Relaxed crystal structures

TaMo5 (C2/m), relaxed in r2SCAN+rVV10:
{"group": "C2/m", "cell": {"a": 10.01, "b": 3.165, "c": 6.332, "beta": 108.41}, "sites": [["Ta", "2a", 0, 0, 0], ["Mo", "2c", 0, 0, 0.5], ["Mo", "4i", 0.3309, 0, 0.6626], ["Mo", "4i", 0.3319, 0, 0.1691]]}

TiS (P63/mmc), relaxed in LDA:
{"group": "P6_3/mmc", "cell": {"a": 3.183, "c": 6.349}, "sites": [["Ti", "2a", 0, 0, 0], ["S", "2c", "1/3", "2/3", 0.25]]}

Ta8Tc (I4/mmm), relaxed in r2SCAN+rVV10:
{"group": "I4/mmm", "cell": {"a": 9.837, "c": 3.236}, "sites": [["Ta", "8h", 0.3381, 0.3381, 0], ["Ta", "8i", 0.3345, 0, 0], ["Tc", "2a", 0, 0, 0]]}

Y2Co3 (Cmce), relaxed in r2SCAN+rVV10:
{"group": "Cmce", "cell": {"a": 5.829, "b": 9.118, "c": 6.716}, "sites": [["Y", "8f", 0, 0.1723, 0.4061], ["Co", "4a", 0, 0, 0], ["Co", "8e", 0.25, 0.4302, 0.25]]}

Y2Co3 (Cmce), no spin, relaxed in r2SCAN+rVV10:
{"group": "Cmce", "cell": {"a": 5.069, "b": 9.485, "c": 6.958}, "sites": [["Y", "8f", 0, 0.1591, 0.4032], ["Co", "4a", 0, 0, 0], ["Co", "8e", 0.25, 0.4086, 0.25]]}
